Relaxed structures: P63/mmc Tm(0001) on P63mc GaN(0001)A

3 cells of Tm(0001) on 4 of GaN(0001)A, with [01-10] along [11-20]; the film is strained by +3.6% and +3.6% in the plane and −2.4% along its normal. The learned potential PET-MAD placed the film on the substrate, for up to three pairs of terminations. DFT then relaxed up to 6 Å on each side of the interface, with the rest of the substrate held and the rest of the film rigid, and the same atoms of each slab alone.

The interface (36 Ga, 36 N and 15 Tm atoms), relaxed in r2SCAN+rVV10:
87
Lattice="6.3647 0 0 -3.1824 5.512 0 0 0 50.4" pbc="T T F"
N 1.593 0.886 7.524
N -0.026 3.689 7.526
N 3.21 3.69 7.524
Ga 0.217 1.96 8.132
Ga 2.969 1.961 8.13
Ga 1.592 4.343 8.131
Ga -1.589 4.594 8.069
N -0.011 1.831 10.065
N 3.195 1.831 10.064
N -1.59 4.594 10.088
N 1.592 4.606 10.064
Ga 1.593 0.893 10.699
Ga 4.774 0.918 10.697
Ga -0.022 3.688 10.698
Ga 3.207 3.688 10.699
N 1.591 0.919 12.647
N 4.774 0.919 12.647
N 0 3.675 12.647
N 3.182 3.675 12.647
Ga 0 1.837 13.287
Ga 3.182 1.837 13.287
Ga -1.591 4.593 13.287
Ga 1.591 4.593 13.287
N 0 1.837 15.239
N 3.182 1.837 15.239
N -1.591 4.593 15.239
N 1.591 4.593 15.239
Ga 1.591 0.919 15.878
Ga 4.774 0.919 15.878
Ga 0 3.675 15.878
Ga 3.182 3.675 15.878
N 1.591 0.919 17.83
N 4.774 0.919 17.83
N 0 3.675 17.83
N 3.182 3.675 17.83
Ga 0 1.837 18.469
Ga 3.182 1.837 18.469
Ga -1.591 4.593 18.469
Ga 1.591 4.593 18.469
N 0 1.837 20.422
N 3.182 1.837 20.422
N -1.591 4.593 20.422
N 1.591 4.593 20.422
Ga 1.591 0.919 21.061
Ga 4.774 0.919 21.061
Ga 0 3.675 21.061
Ga 3.182 3.675 21.061
N 1.591 0.919 23.013
N 4.774 0.919 23.013
N 0 3.675 23.013
N 3.182 3.675 23.013
Ga 0 1.837 23.652
Ga 3.182 1.837 23.652
Ga -1.591 4.593 23.652
Ga 1.591 4.593 23.652
N -0.034 1.835 25.609
N 3.184 1.831 25.603
N -1.575 4.627 25.6
N 1.611 4.571 25.605
Ga 1.575 0.958 26.244
Ga 0 3.679 26.224
Ga 3.227 3.667 26.23
Ga 4.749 0.884 26.257
N 4.717 0.818 28.228
N 1.536 1.042 28.205
N -0.001 3.681 28.168
N 3.322 3.655 28.168
Ga -0.143 1.86 28.809
Ga 1.683 4.417 28.847
Ga -1.515 4.744 28.853
Ga 3.19 1.85 28.971
N -0.558 1.917 30.83
Tm 4.495 0.247 31.31
Tm 1.448 1.809 31.431
Tm -1.92 3.514 31.398
Tm -0.748 1.849 34.206
Tm 2.446 0.005 34.258
Tm 2.442 3.712 34.266
Tm 4.57 0.024 36.955
Tm 1.387 1.862 36.955
Tm -1.795 3.699 36.955
Tm 2.446 0.018 39.773
Tm -0.737 1.855 39.773
Tm 2.446 3.693 39.773
Tm 4.569 0.012 42.485
Tm 1.387 1.849 42.485
Tm -1.796 3.686 42.485

The slab of P63mc GaN(0001)A alone (36 Ga and 36 N atoms), relaxed in r2SCAN+rVV10:
72
Lattice="6.3647 0 0 -3.1824 5.512 0 0 0 35.84" pbc="T T F"
N 1.593 0.886 6.64
N -0.026 3.689 6.642
N 3.21 3.69 6.64
Ga 0.217 1.96 7.248
Ga 2.969 1.961 7.246
Ga 1.592 4.343 7.247
Ga -1.589 4.594 7.185
N -0.011 1.831 9.181
N 3.195 1.831 9.18
N -1.59 4.594 9.204
N 1.592 4.606 9.18
Ga 1.593 0.893 9.815
Ga 4.774 0.918 9.813
Ga -0.022 3.688 9.814
Ga 3.207 3.688 9.815
N 1.591 0.919 11.763
N 4.774 0.919 11.763
N 0 3.675 11.763
N 3.182 3.675 11.763
Ga 0 1.837 12.402
Ga 3.182 1.837 12.402
Ga -1.591 4.593 12.402
Ga 1.591 4.593 12.402
N 0 1.837 14.355
N 3.182 1.837 14.355
N -1.591 4.593 14.355
N 1.591 4.593 14.355
Ga 1.591 0.919 14.994
Ga 4.774 0.919 14.994
Ga 0 3.675 14.994
Ga 3.182 3.675 14.994
N 1.591 0.919 16.946
N 4.774 0.919 16.946
N 0 3.675 16.946
N 3.182 3.675 16.946
Ga 0 1.837 17.585
Ga 3.182 1.837 17.585
Ga -1.591 4.593 17.585
Ga 1.591 4.593 17.585
N 0 1.837 19.538
N 3.182 1.837 19.538
N -1.591 4.593 19.538
N 1.591 4.593 19.538
Ga 1.591 0.919 20.177
Ga 4.774 0.919 20.177
Ga 0 3.675 20.177
Ga 3.182 3.675 20.177
N 1.591 0.919 22.129
N 4.774 0.919 22.129
N 0 3.675 22.129
N 3.182 3.675 22.129
Ga 0 1.837 22.768
Ga 3.182 1.837 22.768
Ga -1.591 4.593 22.768
Ga 1.591 4.593 22.768
N -0.03 1.82 24.731
N 3.211 1.82 24.731
N -1.592 4.593 24.688
N 1.59 4.627 24.731
Ga 1.59 0.936 25.295
Ga 0.014 3.666 25.295
Ga 3.166 3.666 25.295
Ga 4.773 0.918 25.541
N 1.589 0.895 27.218
N -0.022 3.686 27.218
N 3.201 3.686 27.218
Ga -1.593 4.593 27.496
N 4.771 0.918 27.681
Ga 0.169 1.936 28.111
Ga 3.009 1.936 28.111
Ga 1.589 4.395 28.111
N 1.589 2.756 29.221

The strained slab of P63/mmc Tm(0001) alone (15 Tm atoms), relaxed in r2SCAN+rVV10:
15
Lattice="6.3647 0 0 -3.1824 5.512 0 0 0 25.6" pbc="T T F"
Tm 4.671 0.031 7.473
Tm 1.488 1.868 7.473
Tm -1.694 3.705 7.473
Tm 2.555 0.041 10.101
Tm -0.627 1.878 10.102
Tm 2.555 3.716 10.101
Tm 4.679 0.045 12.813
Tm 1.497 1.883 12.813
Tm -1.685 3.72 12.813
Tm 2.556 0.039 15.632
Tm -0.627 1.876 15.632
Tm 2.556 3.714 15.632
Tm 4.679 0.033 18.343
Tm 1.496 1.87 18.343
Tm -1.686 3.708 18.343

The interface (36 Ga, 36 N and 15 Tm atoms), relaxed in r2SCAN+rVV10:
87
Lattice="6.3647 0 0 -3.1824 5.512 0 0 0 50.4" pbc="T T F"
Ga 3.207 3.675 6.846
N 3.183 3.672 8.778
N 1.587 0.918 8.925
N 4.774 0.918 8.924
N -0.002 3.671 8.926
Ga -0.001 1.836 9.319
Ga 3.182 1.805 9.37
Ga -1.565 4.608 9.371
Ga 1.565 4.607 9.368
N 0.001 1.837 11.383
N 3.183 1.847 11.379
N -1.599 4.588 11.379
N 1.6 4.588 11.378
Ga 1.589 0.92 11.951
Ga 4.778 0.92 11.95
Ga 0.001 3.671 11.951
Ga 3.183 3.675 11.975
N 1.591 0.919 13.934
N 4.774 0.919 13.934
N 0 3.675 13.934
N 3.182 3.675 13.934
Ga 0 1.837 14.573
Ga 3.182 1.837 14.573
Ga -1.591 4.593 14.573
Ga 1.591 4.593 14.573
N 0 1.837 16.526
N 3.182 1.837 16.526
N -1.591 4.593 16.526
N 1.591 4.593 16.526
Ga 1.591 0.919 17.165
Ga 4.774 0.919 17.165
Ga 0 3.675 17.165
Ga 3.182 3.675 17.165
N 1.591 0.919 19.117
N 4.774 0.919 19.117
N 0 3.675 19.117
N 3.182 3.675 19.117
Ga 0 1.837 19.756
Ga 3.182 1.837 19.756
Ga -1.591 4.593 19.756
Ga 1.591 4.593 19.756
N 0 1.837 21.709
N 3.182 1.837 21.709
N -1.591 4.593 21.709
N 1.591 4.593 21.709
Ga 1.591 0.919 22.348
Ga 4.774 0.919 22.348
Ga 0 3.675 22.348
Ga 3.182 3.675 22.348
N 1.591 0.919 24.3
N 4.774 0.919 24.3
N 0 3.675 24.3
N 3.182 3.675 24.3
Ga 0 1.837 24.939
Ga 3.182 1.837 24.939
Ga -1.591 4.593 24.939
Ga 1.591 4.593 24.939
N 0.001 1.835 26.896
N 3.18 1.838 26.896
N -1.59 4.596 26.896
N 1.591 4.594 26.892
Ga 1.591 0.919 27.517
Ga 4.771 0.917 27.527
Ga 0.002 3.674 27.526
Ga 3.182 3.678 27.527
N 1.592 0.92 29.502
N 4.767 0.933 29.463
N -0.008 3.664 29.462
N 3.197 3.676 29.463
Ga -0.019 1.841 30.139
Ga 3.194 1.855 30.141
Ga -1.583 4.577 30.141
Tm 1.591 4.595 30.628
Tm 1.591 0.921 32.408
Tm -1.589 2.758 32.481
Tm 5.787 0.85 35.052
Tm 2.617 2.808 35.06
Tm -0.472 4.585 35.062
Tm 1.587 0.917 37.731
Tm 4.77 2.754 37.731
Tm 1.587 4.592 37.731
Tm 5.828 0.911 40.55
Tm 2.646 2.748 40.55
Tm -0.537 4.585 40.55
Tm 1.587 0.904 43.261
Tm 4.769 2.742 43.261
Tm 1.587 4.579 43.261

The slab of P63mc GaN(0001)A alone (36 Ga and 36 N atoms), relaxed in r2SCAN+rVV10:
72
Lattice="6.3647 0 0 -3.1824 5.512 0 0 0 36" pbc="T T F"
Ga 3.207 3.675 6.527
N 3.183 3.672 8.46
N 1.587 0.918 8.607
N 4.774 0.918 8.606
N -0.002 3.671 8.607
Ga -0.001 1.836 9
Ga 1.565 4.607 9.05
Ga 3.182 1.805 9.051
Ga -1.565 4.608 9.053
N 0.001 1.837 11.064
N 3.183 1.847 11.06
N -1.599 4.588 11.061
N 1.6 4.588 11.059
Ga 1.589 0.92 11.633
Ga 4.778 0.92 11.632
Ga 0.001 3.671 11.633
Ga 3.183 3.675 11.657
N 1.591 0.919 13.616
N 4.774 0.919 13.616
N 0 3.675 13.616
N 3.182 3.675 13.616
Ga 0 1.837 14.255
Ga 3.182 1.837 14.255
Ga -1.591 4.593 14.255
Ga 1.591 4.593 14.255
N 0 1.837 16.207
N 3.182 1.837 16.207
N -1.591 4.593 16.207
N 1.591 4.593 16.207
Ga 1.591 0.919 16.846
Ga 4.774 0.919 16.846
Ga 0 3.675 16.846
Ga 3.182 3.675 16.846
N 1.591 0.919 18.799
N 4.774 0.919 18.799
N 0 3.675 18.799
N 3.182 3.675 18.799
Ga 0 1.837 19.438
Ga 3.182 1.837 19.438
Ga -1.591 4.593 19.438
Ga 1.591 4.593 19.438
N 0 1.837 21.39
N 3.182 1.837 21.39
N -1.591 4.593 21.39
N 1.591 4.593 21.39
Ga 1.591 0.919 22.029
Ga 4.774 0.919 22.029
Ga 0 3.675 22.029
Ga 3.182 3.675 22.029
N 1.591 0.919 23.982
N 4.774 0.919 23.982
N 0 3.675 23.982
N 3.182 3.675 23.982
Ga 0 1.837 24.621
Ga 3.182 1.837 24.621
Ga -1.591 4.593 24.621
Ga 1.591 4.593 24.621
N -0.005 1.839 26.583
N 3.186 1.84 26.583
N -1.592 4.588 26.583
N 1.59 4.593 26.553
Ga 1.59 0.918 27.126
Ga 4.772 0.88 27.246
Ga 0.033 3.694 27.246
Ga 3.147 3.694 27.248
N 1.59 0.918 29.197
N 4.772 0.903 29.188
N 0.012 3.683 29.189
N 3.163 3.685 29.189
Ga -0.047 1.863 29.458
Ga 3.227 1.867 29.457
Ga -1.595 4.538 29.457
